Relaxed point defects in KNaCu2Se2 (P-3m1)

Each is one defect in a periodic cell, named by the atoms that it adds and removes. Nearby atoms may have rearranged, and its site needn't be the most stable one. Unless it was free, the lattice is the bulk crystal's, which may come from another functional.

K in place of one Se atom (Cu18K10Na9Se17, charge -1), loosely relaxed in r2SCAN:
54
Lattice="6.1933 -3.5757 -8.9055 0 7.1514 -8.9055 6.1933 3.5757 8.9055" pbc="T T T"
Na 6.334 3.702 -13.177
Cu 3.975 4.595 -11.798
Cu 6.266 1.137 -11.442
Se 4.192 2.318 -11.378
Se 8.33 2.287 -11.394
Se 10.446 5.957 -11.389
Se 6.259 -1.227 -11.318
Se 2.13 5.951 -11.313
Cu 8.209 4.803 -11.11
K 5.757 6.16 -10.114
K 10.271 3.609 -8.975
K 4.188 -0.034 -8.911
K 8.26 0.025 -8.896
K 6.305 3.305 -8.939
K 12.365 7.145 -8.889
Se 4.111 4.799 -6.649
Cu 6.186 5.964 -6.628
Se 6.188 1.216 -6.529
Cu 4.131 2.4 -6.519
Se 8.251 4.773 -6.506
Cu 8.269 2.373 -6.394
Cu 2.033 5.968 -6.382
Cu 10.337 5.961 -6.391
Cu 6.141 -1.158 -6.21
Na 6.164 3.683 -4.574
Na 8.115 7.111 -4.591
Na 4.117 0.013 -4.488
Na 2.115 3.548 -4.454
Na 10.368 3.554 -4.463
Na 4.089 7.184 -4.39
Na 8.231 -0.189 -4.278
Cu 6.273 1.338 -2.885
Cu 2.115 1.177 -2.498
Cu 10.401 1.172 -2.527
Se 8.341 2.37 -2.473
Cu 4.187 4.745 -2.491
Cu 8.312 4.741 -2.513
Se 6.26 5.925 -2.486
Cu 6.24 8.308 -2.49
Se 4.186 2.336 -2.417
K 6.224 3.575 -0.078
K 8.268 7.128 -0.073
K 8.525 0.052 -0.038
K 3.625 0.312 0.201
Se 6.158 1.196 2.266
Se 10.299 1.188 2.392
Cu 8.246 2.379 2.397
Se 4.135 4.784 2.416
Se 8.257 4.772 2.396
Cu 6.205 5.959 2.428
Se 6.186 8.339 2.416
Se 2.004 1.232 2.541
Cu 4.11 2.416 2.526
Na 6.249 3.56 4.463

K in place of one Se atom (Cu18K10Na9Se17, charge +2, atomic moments summing to 0.5 μB), relaxed in r2SCAN:
54
Lattice="6.1933 -3.5757 -8.9055 0 7.1514 -8.9055 6.1933 3.5757 8.9055" pbc="T T T"
Na 6.136 3.206 -13.463
K 6.478 5.816 -11.884
Se 6.17 -1.183 -11.277
Cu 6.115 1.145 -11.315
Se 4.112 2.336 -11.317
Se 8.185 2.272 -11.288
Cu 8.969 4.351 -11.348
Cu 3.704 4.574 -11.314
Se 1.962 6.029 -11.314
Se 10.376 6.071 -11.288
K 6.206 -3.527 -8.789
K 4.138 -0.006 -8.789
K 8.218 -0.036 -8.788
K 6.161 3.452 -8.821
Se 8.255 4.772 -6.559
Cu 6.2 5.957 -6.582
Se 4.124 4.767 -6.513
Cu 4.127 2.39 -6.397
Cu 8.259 2.4 -6.445
Cu 2.077 5.958 -6.403
Cu 10.312 5.954 -6.441
Se 6.19 1.189 -6.3
Cu 6.187 -1.188 -6.23
Na 8.556 0.242 -4.565
Na 6.192 3.7 -4.552
Na 4.302 7.049 -4.632
Na 3.876 0.148 -4.473
Na 2.047 3.572 -4.48
Na 10.309 3.586 -4.498
Na 8.153 7.092 -4.545
Cu 4.126 4.805 -2.462
Cu 8.227 4.781 -2.467
Cu 6.154 8.323 -2.463
Cu 1.991 1.225 -2.418
Cu 10.323 1.275 -2.409
Cu 6.143 1.677 -2.41
Se 4.007 2.432 -2.404
Se 8.29 2.416 -2.409
Se 6.185 5.962 -2.436
K 4.021 0.059 0.047
K 8.353 0.091 0.093
K 6.195 3.62 0.07
K 4.219 7.102 0.111
K 8.223 7.132 0.065
Se 6.193 1.197 2.391
Se 4.142 4.776 2.399
Se 8.247 4.775 2.448
Se 6.194 8.332 2.401
Cu 4.139 2.375 2.502
Cu 8.253 2.383 2.51
Cu 6.203 5.957 2.498
Se 10.324 1.199 2.604
Se 2.049 1.203 2.675
Na 6.192 3.591 4.425

Na in place of one Se atom (Cu18K9Na10Se17, charge +1), relaxed in r2SCAN:
54
Lattice="6.1933 -3.5757 -8.9055 0 7.1514 -8.9055 6.1933 3.5757 8.9055" pbc="T T T"
Na 6.129 3.349 -13.446
Na 6.454 5.817 -11.642
Cu 6.083 1.16 -11.363
Se 4.087 2.384 -11.353
Cu 8.841 4.428 -11.403
Cu 3.933 4.703 -11.41
Se 6.181 -1.187 -11.311
Se 8.174 2.291 -11.312
Se 1.989 5.987 -11.333
Se 10.356 6.075 -11.312
K 6.166 3.497 -8.888
K 6.21 -3.53 -8.841
K 4.135 -0.003 -8.846
K 8.225 -0.037 -8.841
Se 8.255 4.771 -6.551
Cu 6.204 5.955 -6.558
Cu 8.253 2.395 -6.472
Se 4.126 4.77 -6.53
Cu 10.313 5.959 -6.468
Se 6.185 1.199 -6.425
Cu 4.125 2.386 -6.437
Cu 2.074 5.96 -6.429
Cu 6.187 -1.188 -6.216
Na 4.281 7.069 -4.623
Na 8.428 0.175 -4.546
Na 2.058 3.564 -4.475
Na 6.167 3.639 -4.526
Na 10.301 3.587 -4.501
Na 8.191 7.136 -4.523
Na 4.011 0.071 -4.448
Cu 2.031 1.204 -2.461
Cu 10.296 1.299 -2.456
Cu 6.148 1.405 -2.502
Cu 4.111 4.811 -2.478
Cu 8.227 4.781 -2.489
Se 6.177 5.968 -2.453
Cu 6.143 8.336 -2.479
Se 4.06 2.431 -2.421
Se 8.237 2.416 -2.446
K 4.068 0.034 -0.023
K 8.314 0.064 0.023
K 6.186 3.586 0.006
K 8.247 7.155 0.001
K 4.196 7.115 0.071
Se 6.192 1.196 2.374
Se 4.132 4.774 2.402
Se 8.25 4.774 2.433
Se 6.192 8.341 2.404
Se 10.313 1.197 2.48
Cu 4.136 2.378 2.475
Cu 8.255 2.389 2.471
Cu 6.202 5.957 2.476
Se 2.055 1.199 2.578
Na 6.199 3.589 4.428

Na in place of one Se atom (Cu18K9Na10Se17, charge +3), relaxed in r2SCAN:
54
Lattice="6.1933 -3.5757 -8.9055 0 7.1514 -8.9055 6.1933 3.5757 8.9055" pbc="T T T"
Na 6.185 3.214 -13.457
Cu 3.595 4.464 -11.455
Cu 8.788 4.459 -11.462
Se 6.175 -1.185 -11.277
Cu 6.2 1.129 -11.345
Se 4.177 2.294 -11.323
Se 8.236 2.284 -11.319
Se 10.396 6.024 -11.322
Se 2.02 6.058 -11.288
K 6.193 -3.519 -8.766
K 4.161 -0.019 -8.771
K 8.207 -0.029 -8.766
K 6.188 3.413 -8.847
Cu 6.195 5.96 -6.652
Se 4.124 4.773 -6.578
Se 8.256 4.771 -6.63
Cu 4.125 2.398 -6.423
Cu 8.259 2.396 -6.442
Cu 2.073 5.957 -6.42
Cu 10.314 5.955 -6.438
Se 6.185 1.191 -6.237
Cu 6.188 -1.189 -6.133
Na 6.214 3.77 -4.657
Na 8.094 7.033 -4.653
Na 8.564 0.191 -4.552
Na 4.306 7.043 -4.639
Na 3.827 0.181 -4.536
Na 2.043 3.57 -4.527
Na 10.332 3.567 -4.532
Na 6.212 -1.197 -3.076
Cu 6.188 1.805 -2.548
Cu 4.166 4.743 -2.493
Cu 8.252 4.771 -2.49
Se 6.206 5.951 -2.483
Cu 6.235 8.323 -2.496
Cu 1.976 1.245 -2.44
Cu 10.377 1.213 -2.44
Se 4.022 2.375 -2.381
Se 8.358 2.385 -2.418
K 4.196 7.117 0.039
K 3.992 0.079 0.079
K 8.399 0.087 0.062
K 6.204 3.632 0.06
K 8.215 7.119 0.059
Se 6.188 1.196 2.328
Se 4.134 4.776 2.381
Se 8.236 4.783 2.419
Se 6.189 8.337 2.382
Cu 4.136 2.379 2.487
Cu 8.245 2.383 2.486
Cu 6.186 5.965 2.46
Se 2.051 1.2 2.712
Se 10.319 1.202 2.671
Na 6.188 3.604 4.381

Na in place of one Se atom (Cu18K9Na10Se17, charge -1), relaxed in r2SCAN:
54
Lattice="6.1933 -3.5757 -8.9055 0 7.1514 -8.9055 6.1933 3.5757 8.9055" pbc="T T T"
Na 6.288 3.454 -13.328
Na 6.099 5.992 -11.601
Cu 6.229 1.148 -11.354
Cu 3.879 4.609 -11.421
Se 2.017 5.972 -11.356
Se 6.227 -1.212 -11.327
Se 4.157 2.32 -11.347
Se 8.283 2.318 -11.303
Cu 8.318 4.735 -11.315
Se 10.393 5.975 -11.304
K 6.225 3.561 -8.965
K 6.203 -3.568 -8.891
K 4.176 -0.029 -8.885
K 10.282 3.601 -8.928
Se 6.193 1.197 -6.477
Cu 4.137 2.391 -6.482
Se 4.124 4.775 -6.533
Se 8.252 4.773 -6.474
Cu 2.073 5.96 -6.458
Cu 6.189 5.965 -6.504
Cu 8.255 2.384 -6.416
Cu 10.323 5.964 -6.413
Cu 6.2 -1.195 -6.263
Na 3.979 0.097 -4.502
Na 6.154 3.642 -4.51
Na 10.347 3.554 -4.457
Na 8.175 7.149 -4.512
Na 8.398 -0.015 -4.417
Na 2.098 3.6 -4.434
Na 4.098 7.165 -4.423
Cu 2.086 1.186 -2.48
Cu 6.207 1.455 -2.519
Se 4.103 2.422 -2.454
Cu 8.276 4.76 -2.497
Cu 10.375 1.187 -2.448
Se 8.322 2.395 -2.441
Cu 4.154 4.808 -2.435
Se 6.233 5.939 -2.449
Cu 6.171 8.304 -2.438
K 8.285 -0.016 -0.06
K 4.091 0.026 -0.041
K 2.065 3.565 0.013
K 6.187 3.581 -0.019
K 8.246 7.156 -0.016
Se 2.065 1.193 2.4
Se 6.188 1.196 2.377
Se 10.318 1.191 2.436
Cu 4.134 2.38 2.449
Cu 8.259 2.378 2.428
Se 4.126 4.772 2.432
Se 8.251 4.774 2.383
Se 6.19 8.346 2.43
Cu 6.197 5.959 2.464
Na 6.191 3.543 4.47

Na in place of one Se atom (Cu18K9Na10Se17, charge +2, atomic moments summing to 0.5 μB), relaxed in r2SCAN:
54
Lattice="6.1933 -3.5757 -8.9055 0 7.1514 -8.9055 6.1933 3.5757 8.9055" pbc="T T T"
Na 6.167 3.274 -13.439
Na 6.257 5.928 -11.83
Cu 8.76 4.475 -11.447
Cu 3.736 4.551 -11.421
Se 6.188 -1.192 -11.284
Cu 6.166 1.138 -11.348
Se 4.144 2.314 -11.335
Se 8.217 2.294 -11.325
Se 2.002 6.022 -11.311
Se 10.378 6.035 -11.327
K 6.183 3.476 -8.884
K 6.2 -3.53 -8.801
K 4.158 -0.017 -8.802
K 8.22 -0.029 -8.8
Se 4.125 4.773 -6.552
Se 8.256 4.77 -6.588
Cu 6.199 5.958 -6.6
Cu 8.256 2.395 -6.453
Cu 4.127 2.396 -6.432
Cu 2.073 5.959 -6.426
Cu 10.314 5.957 -6.449
Se 6.185 1.194 -6.32
Cu 6.188 -1.188 -6.166
Na 6.2 3.714 -4.596
Na 4.288 7.061 -4.614
Na 8.143 7.076 -4.598
Na 3.884 0.147 -4.508
Na 8.504 0.179 -4.536
Na 2.048 3.571 -4.506
Na 10.328 3.572 -4.518
Cu 6.181 1.648 -2.512
Cu 4.146 4.78 -2.489
Cu 8.248 4.771 -2.488
Se 6.201 5.955 -2.47
Cu 6.191 8.322 -2.49
Cu 2.008 1.221 -2.438
Cu 10.355 1.237 -2.442
Se 4.039 2.406 -2.403
Se 8.325 2.402 -2.428
K 4.049 0.045 0.016
K 8.342 0.059 0.025
K 6.198 3.613 0.038
K 4.189 7.12 0.039
K 8.229 7.131 0.035
Se 6.189 1.195 2.351
Se 4.133 4.776 2.392
Se 8.243 4.778 2.421
Se 6.189 8.338 2.392
Cu 4.135 2.378 2.48
Cu 8.249 2.383 2.474
Cu 6.192 5.961 2.463
Se 2.053 1.2 2.645
Se 10.318 1.2 2.586
Na 6.195 3.591 4.403

Cu in place of one Se atom (Cu19K9Na9Se17, charge -1), relaxed in r2SCAN:
54
Lattice="6.1933 -3.5757 -8.9055 0 7.1514 -8.9055 6.1933 3.5757 8.9055" pbc="T T T"
Na 6.275 3.598 -13.294
Cu 6.196 1.19 -11.379
Se 4.151 2.428 -11.356
Cu 4.121 4.837 -11.428
Cu 8.232 4.777 -11.355
Cu 6.251 5.927 -11.428
Se 6.18 -1.187 -11.341
Se 8.287 2.334 -11.325
Se 2.036 5.971 -11.348
Se 10.374 5.959 -11.324
K 6.224 3.622 -8.984
K 8.229 7.102 -8.983
K 4.139 -0.007 -8.914
K 2.071 3.599 -8.938
K 10.284 3.598 -8.938
Se 6.192 1.195 -6.495
Cu 4.134 2.384 -6.468
Se 4.127 4.773 -6.516
Se 8.255 4.772 -6.452
Cu 2.069 5.961 -6.458
Cu 6.193 5.963 -6.453
Cu 6.198 -1.194 -6.378
Cu 8.256 2.38 -6.424
Cu 10.326 5.965 -6.423
Na 6.159 3.57 -4.457
Na 10.336 3.559 -4.461
Na 8.243 7.185 -4.459
Na 8.272 -0.082 -4.383
Na 4.119 0.012 -4.411
Na 2.088 3.595 -4.434
Na 4.095 7.17 -4.42
Cu 2.055 1.201 -2.484
Cu 6.124 1.155 -2.519
Cu 10.322 1.19 -2.471
Cu 8.291 4.749 -2.496
Cu 4.149 4.789 -2.454
Cu 6.185 8.321 -2.456
Se 8.226 2.343 -2.449
Se 4.107 2.409 -2.444
Se 6.232 5.941 -2.439
K 4.136 -0.002 -0.071
K 2.063 3.575 -0.013
K 6.177 3.558 -0.032
Se 2.066 1.193 2.379
Se 6.19 1.195 2.392
Se 10.319 1.193 2.414
Cu 4.131 2.382 2.449
Cu 8.262 2.384 2.441
Se 4.125 4.77 2.427
Se 8.255 4.772 2.395
Se 6.191 8.347 2.426
Cu 6.198 5.958 2.451
Na 6.188 3.552 4.472
K 6.193 3.578 8.893

Cu in place of one Se atom (Cu19K9Na9Se17, charge -3), relaxed in r2SCAN:
54
Lattice="6.1933 -3.5757 -8.9055 0 7.1514 -8.9055 6.1933 3.5757 8.9055" pbc="T T T"
Na 6.249 3.436 -13.294
Cu 6.231 5.936 -11.87
Se 6.189 -1.189 -11.351
Cu 8.168 4.817 -11.405
Se 2.063 5.971 -11.37
Cu 6.188 1.188 -11.341
Se 8.272 2.342 -11.331
Se 4.147 2.433 -11.331
Cu 4.227 4.893 -11.322
Se 10.363 5.97 -11.329
K 2.123 3.633 -8.952
K 10.251 3.621 -8.966
K 6.236 3.677 -8.976
K 8.194 7.067 -8.971
K 6.192 -3.542 -8.904
K 4.191 -0.032 -8.881
K 8.228 -0.012 -8.901
K 4.158 7.132 -8.939
Se 6.198 1.183 -6.597
Cu 4.166 2.383 -6.507
Cu 8.227 2.384 -6.464
Cu 2.076 5.996 -6.491
Cu 10.307 5.988 -6.461
Se 4.113 4.772 -6.424
Se 8.252 4.773 -6.397
Cu 6.184 5.967 -6.366
Cu 6.213 -1.213 -5.448
Na 10.321 3.567 -4.461
Na 8.393 0.018 -4.386
Na 4.024 0.079 -4.421
Na 6.163 3.446 -4.441
Na 2.096 3.596 -4.434
Na 4 7.225 -4.424
Na 8.344 7.24 -4.446
Cu 2.061 1.2 -2.462
Se 4.123 2.387 -2.455
Cu 8.298 4.746 -2.496
Cu 6.134 1.034 -2.395
Cu 10.323 1.2 -2.433
Se 8.225 2.346 -2.421
Cu 4.144 4.783 -2.443
Se 6.232 5.942 -2.416
Cu 6.189 8.329 -2.449
K 6.176 3.498 -0.041
Se 2.033 1.212 2.261
Se 10.332 1.193 2.3
Se 8.254 4.773 2.327
Cu 4.104 2.358 2.417
Cu 8.281 2.357 2.404
Se 4.126 4.778 2.405
Cu 6.203 5.957 2.426
Se 6.184 8.344 2.4
Se 6.184 1.207 2.485
Na 6.193 3.546 4.468

Cu in place of one Se atom (Cu19K9Na9Se17, charge -2, atomic moments summing to 0.4 μB), relaxed in r2SCAN:
54
Lattice="6.1933 -3.5757 -8.9055 0 7.1514 -8.9055 6.1933 3.5757 8.9055" pbc="T T T"
Na 6.266 3.673 -13.283
Se 6.185 -1.192 -11.364
Cu 6.193 1.192 -11.397
Se 4.148 2.424 -11.38
Cu 6.249 5.928 -11.409
Se 2.049 5.967 -11.37
Se 8.282 2.332 -11.344
Cu 4.161 4.847 -11.296
Cu 8.222 4.783 -11.347
Se 10.372 5.963 -11.334
K 6.228 3.618 -8.966
K 8.206 7.086 -8.976
K 4.159 -0.013 -8.926
K 2.105 3.619 -8.941
K 10.26 3.61 -8.95
Se 6.189 1.212 -6.595
Cu 4.134 2.384 -6.477
Cu 2.063 5.968 -6.458
Cu 8.249 2.382 -6.435
Se 4.117 4.773 -6.449
Se 8.253 4.774 -6.403
Cu 6.187 5.963 -6.419
Cu 10.323 5.971 -6.427
Cu 6.202 -1.188 -6.282
Na 10.325 3.559 -4.461
Na 8.215 -0.102 -4.385
Na 4.18 -0.031 -4.406
Na 6.157 3.534 -4.443
Na 2.089 3.594 -4.435
Na 4.056 7.184 -4.416
Na 8.287 7.209 -4.437
Cu 6.136 1.124 -2.511
Cu 2.064 1.193 -2.503
Cu 10.317 1.19 -2.477
Se 4.114 2.397 -2.46
Cu 8.293 4.746 -2.49
Cu 4.149 4.784 -2.456
Cu 6.187 8.322 -2.461
Se 8.226 2.345 -2.422
Se 6.232 5.94 -2.418
K 4.145 0.004 -0.051
K 6.174 3.53 -0.038
K 2.055 3.573 -0.033
Se 2.067 1.191 2.291
Se 10.313 1.191 2.334
Se 6.187 1.2 2.444
Cu 4.122 2.381 2.444
Cu 8.265 2.381 2.43
Se 4.122 4.774 2.419
Se 8.252 4.772 2.36
Cu 6.197 5.96 2.436
Se 6.185 8.348 2.415
Na 6.19 3.549 4.467
K 6.195 3.586 8.876

One interstitial Cu atom (Cu49K24Na24Se48, charge +1), relaxed in r2SCAN:
145
Lattice="-6.1933 10.7271 -8.9055 -6.1933 10.7271 8.9055 12.3866 7.1514 -8.9055" pbc="T T T"
Se 4.094 19.069 -15.459
Se 6.15 15.487 -15.407
Cu 4.069 16.67 -15.428
Na -0.004 14.297 -13.354
Na 4.097 14.281 -13.363
Na 8.261 14.252 -13.373
Na 2.011 17.879 -13.365
Na 5.635 17.853 -13.374
Na 4.097 21.485 -13.351
Cu 4.135 11.924 -11.392
Cu 8.258 11.926 -11.39
Cu 2.04 15.483 -11.372
Cu 6.161 15.502 -11.401
Cu -0.01 19.066 -11.378
Cu 2.059 22.656 -11.383
Se -2.064 13.107 -11.321
Se 2.066 13.108 -11.342
Se 6.197 13.128 -11.342
Se -0.009 16.687 -11.338
Se 4.096 16.687 -11.259
Cu 4.075 19.084 -11.303
Se 2.041 20.275 -11.331
K -2.05 10.713 -8.936
K 2.099 10.727 -8.934
K 6.189 10.731 -8.915
K -4.127 14.319 -8.915
K 0.008 14.316 -8.917
K 4.123 14.293 -8.895
K 8.258 14.291 -8.895
K -2.06 17.875 -8.898
K 2.032 17.879 -8.879
K 6.18 17.897 -8.875
K -0.008 21.449 -8.902
K 4.115 21.47 -8.887
K 2.062 25.006 -8.931
Se 0.035 11.917 -6.55
Se -2.024 8.337 -6.497
Se 2.09 8.33 -6.484
Se 6.191 8.343 -6.478
Cu -4.132 9.399 -6.451
Cu 0.057 9.519 -6.516
Se 4.139 11.919 -6.474
Se 8.258 11.925 -6.479
Se -6.193 15.48 -6.469
Se -2.065 15.48 -6.467
Se 2.064 15.498 -6.467
Se 6.193 15.5 -6.49
Se -4.129 19.058 -6.465
Se -0.004 19.067 -6.467
Se 4.125 19.075 -6.474
Se -2.067 22.639 -6.465
Se 2.062 22.651 -6.473
Cu 6.181 5.964 -6.431
Cu 4.139 9.541 -6.434
Cu 8.233 9.552 -6.445
Se -4.129 11.912 -6.441
Cu -6.234 13.107 -6.409
Cu -2.026 13.107 -6.407
Cu 2.09 13.124 -6.436
Cu 6.196 13.119 -6.431
Cu -4.128 16.68 -6.418
Cu -0.003 16.684 -6.417
Cu 4.128 16.691 -6.429
Cu -2.067 20.254 -6.418
Cu 2.059 20.263 -6.424
Cu -4.132 23.825 -6.429
Cu -0.009 23.826 -6.438
Na 0.031 7.12 -4.464
Na 4.134 7.146 -4.451
Na -1.509 10.715 -4.457
Na 2.116 10.726 -4.453
Na 6.188 10.731 -4.462
Na 4.139 14.308 -4.46
Na -2.064 17.884 -4.451
Na 2.069 17.883 -4.46
Na -0.001 21.448 -4.462
Na -4.13 21.452 -4.45
Cu -4.13 10.753 -4.449
Na 0.035 14.322 -4.432
Na -4.127 14.353 -4.439
Na -6.195 17.885 -4.444
Cu -0.002 4.77 -2.475
Cu 4.128 4.76 -2.478
Cu -2.027 8.349 -2.497
Cu 2.09 8.327 -2.463
Se -4.127 9.552 -2.476
Cu 4.143 11.915 -2.477
Cu -6.199 15.507 -2.469
Cu -2.053 15.51 -2.465
Cu 2.07 15.508 -2.476
Cu 6.192 15.498 -2.479
Cu -8.259 19.075 -2.479
Cu -4.122 19.072 -2.485
Cu 0.004 19.081 -2.491
Cu 4.127 19.077 -2.477
Cu -6.192 22.642 -2.478
Se -2.065 5.976 -2.435
Se 2.065 5.954 -2.428
Se 0.034 9.534 -2.354
Se 4.131 9.537 -2.432
Cu 0.058 11.932 -2.39
Cu -4.125 12.074 -2.437
Se -6.235 13.12 -2.411
Se -2.018 13.121 -2.401
Se 2.088 13.123 -2.428
Se 6.193 13.116 -2.441
Se -8.262 16.691 -2.439
Se -4.126 16.683 -2.433
Se 0.005 16.696 -2.44
Se 4.13 16.694 -2.436
Se -6.189 20.258 -2.433
Se -2.059 20.267 -2.442
Se 2.066 20.275 -2.441
K -2.073 3.592 -0.016
K 0.01 7.138 0.017
K -2.047 10.739 0.034
K 2.096 10.72 0.028
K -4.126 14.333 0.029
K 0.01 14.323 0.018
K 4.12 14.283 -0.021
K -6.18 17.862 -0.02
K -2.056 17.885 -0.007
K 2.033 17.886 -0.031
K 6.177 17.868 -0.033
Se -2.063 8.34 2.422
Se -4.127 11.919 2.428
Se 0.001 11.913 2.437
Se -6.19 15.492 2.439
Se -2.062 15.49 2.441
Se 2.04 15.482 2.426
Cu -2.062 5.96 2.474
Cu -4.127 9.536 2.467
Cu 0.003 9.529 2.481
Cu -6.193 13.108 2.478
Cu -2.062 13.108 2.483
Cu -8.252 16.676 2.468
Cu -4.123 16.676 2.477
Na -4.134 7.164 4.444
Na -8.252 14.293 4.45
Na -6.197 10.732 4.45
Na -2.065 10.727 4.461
Na -4.125 14.296 4.463
Cu -4.131 11.921 6.438
Se -4.13 9.538 6.479
Se -6.194 13.117 6.487

One Cu vacancy (Cu47K24Na24Se48, charge -1), relaxed in r2SCAN:
143
Lattice="-6.1933 10.7271 -8.9055 -6.1933 10.7271 8.9055 12.3866 7.1514 -8.9055" pbc="T T T"
Se 6.193 15.498 -15.389
Se 4.077 19.041 -15.379
Cu 4.102 16.683 -15.344
Na 4.128 14.311 -13.379
Na 2.082 17.889 -13.392
Cu 4.132 11.924 -11.392
Cu 8.262 11.919 -11.373
Cu 2.065 15.5 -11.394
Cu 6.194 15.51 -11.419
Cu 0.004 19.069 -11.395
Cu 4.131 19.073 -11.41
Cu 2.079 22.639 -11.422
Se -2.071 13.112 -11.329
Se 2.062 13.112 -11.34
Se 6.196 13.115 -11.348
Se -0.005 16.684 -11.339
Se 4.128 16.688 -11.349
Se 2.064 20.261 -11.35
K -2.064 10.725 -8.888
K 2.066 10.724 -8.914
K 6.207 10.723 -8.906
K -0.013 14.299 -8.901
K 4.135 14.305 -8.921
K -2.074 17.875 -8.902
K 2.066 17.881 -8.923
K 6.193 17.875 -8.928
K 0.006 21.46 -8.923
K -6.192 10.803 -8.809
K -4.196 14.266 -8.806
Se -2.049 8.311 -6.486
Se 2.053 8.34 -6.485
Se 6.155 8.342 -6.485
Se -4.079 11.891 -6.473
Se 0.038 11.92 -6.483
Se 4.139 11.923 -6.489
Se 8.259 11.92 -6.483
Se -2.062 15.498 -6.478
Se 2.068 15.502 -6.487
Se 6.189 15.5 -6.485
Se -6.192 15.56 -6.474
Se -4.113 19.109 -6.482
Se 0.007 19.074 -6.487
Se 4.129 19.072 -6.486
Se 2.065 22.642 -6.484
Se -2.057 22.656 -6.49
Cu 6.189 5.961 -6.439
Cu -4.107 9.535 -6.438
Cu -0.009 9.537 -6.441
Cu 4.108 9.539 -6.443
Cu 8.242 9.517 -6.436
Cu -2.051 13.092 -6.434
Cu 2.082 13.118 -6.441
Cu 6.205 13.111 -6.441
Cu -4.136 16.715 -6.435
Cu -0.005 16.686 -6.438
Cu 4.129 16.691 -6.439
Cu -2.049 20.278 -6.441
Cu 2.068 20.263 -6.438
Cu -4.137 23.82 -6.444
Cu 0.006 23.85 -6.441
Na -6.198 10.876 -4.602
Na -8.121 14.228 -4.606
Na -4.255 14.232 -4.607
Na -4.126 7.158 -4.476
Na 4.127 7.151 -4.46
Na -2.082 10.732 -4.496
Na 2.064 10.73 -4.461
Na 6.2 10.722 -4.473
Na -0.005 14.3 -4.462
Na 4.134 14.304 -4.465
Na -6.198 17.865 -4.496
Na -2.07 17.878 -4.462
Na 2.065 17.88 -4.463
Na -4.128 21.455 -4.46
Na 0.004 21.459 -4.464
Na -0.006 7.148 -4.449
Cu -0.002 4.765 -2.463
Cu 4.121 4.765 -2.464
Cu -2.069 8.343 -2.484
Cu 2.063 8.341 -2.481
Cu -4.132 11.919 -2.507
Cu -0.005 11.92 -2.492
Cu 4.133 11.922 -2.489
Cu -6.194 15.494 -2.506
Cu -2.082 15.486 -2.517
Cu 2.064 15.499 -2.487
Cu 6.194 15.498 -2.471
Cu -8.26 19.069 -2.484
Cu -4.132 19.069 -2.491
Cu 0.003 19.069 -2.485
Cu 4.129 19.07 -2.463
Cu -6.198 22.649 -2.479
Se -2.063 5.956 -2.421
Se 2.061 5.956 -2.423
Se -4.129 9.536 -2.444
Se -0.001 9.534 -2.44
Se 4.128 9.534 -2.436
Se -6.193 13.112 -2.426
Se -2.067 13.109 -2.446
Se 2.065 13.112 -2.437
Se 6.198 13.111 -2.445
Se -8.257 16.688 -2.445
Se -4.132 16.687 -2.446
Se -0.006 16.684 -2.446
Se 4.131 16.689 -2.428
Se -6.195 20.264 -2.438
Se -2.064 20.264 -2.436
Se 2.068 20.263 -2.425
K -4.123 7.148 -0.005
K -0.002 7.159 0.018
K -2.073 10.732 -0.017
K 2.063 10.733 -0.011
K -8.261 14.307 -0.023
K -4.128 14.305 -0.021
K -0.012 14.304 -0.016
K 4.132 14.317 -0.002
K -10.321 17.885 -0.006
K -6.195 17.873 -0.016
K -2.071 17.874 -0.016
K 2.059 17.876 0.015
K -1.997 3.537 0.098
Se -2.086 8.377 2.42
Se -4.139 11.93 2.422
Se -0.012 11.917 2.419
Se -6.19 15.485 2.421
Se -2.074 15.493 2.421
Se 2.04 15.465 2.419
Cu -2.056 5.983 2.467
Cu -0.005 9.533 2.464
Cu -4.143 9.552 2.466
Cu -6.198 13.111 2.465
Cu -2.071 13.112 2.468
Cu -8.252 16.67 2.465
Cu -4.134 16.686 2.467
Na -4.122 7.152 4.429
Na -0.002 14.304 4.446
Na -6.196 10.732 4.462
Na -2.069 10.727 4.457
Na -8.256 14.304 4.466
Na -4.131 14.303 4.461
Cu -4.133 11.92 6.441
Se -4.132 9.539 6.482
Se -6.194 13.11 6.478
